Relaxed crystal structures

Tl2GeS3 (P-1), relaxed in r2SCAN+rVV10:
{"group": "P-1", "cell": {"a": 6.655, "b": 6.7, "c": 9.11, "alpha": 97, "beta": 115.8, "gamma": 112.55}, "sites": [["Tl", "2i", 0.6124, 0.7845, 0.1713], ["Tl", "2i", 0.1999, 0.6325, 0.3873], ["Ge", "2i", 0.2335, 0.1168, 0.1862], ["S", "2i", 0.6179, 0.243, 0.2337], ["S", "2i", 0.203, 0.1596, 0.4143], ["S", "2i", 1.0236, 0.2579, -0.0046]]}

Tl2Be3S4 (Ibam), relaxed in r2SCAN+rVV10:
{"group": "Ibam", "cell": {"a": 5.164, "b": 10.118, "c": 13.099}, "sites": [["Tl", "8j", 0.2352, 0.1236, 0], ["Be", "4b", 0.5, 0, 0.25], ["Be", "8g", 0, 0.2349, 0.25], ["S", "16k", 0.2267, 0.3684, 0.1606]]}
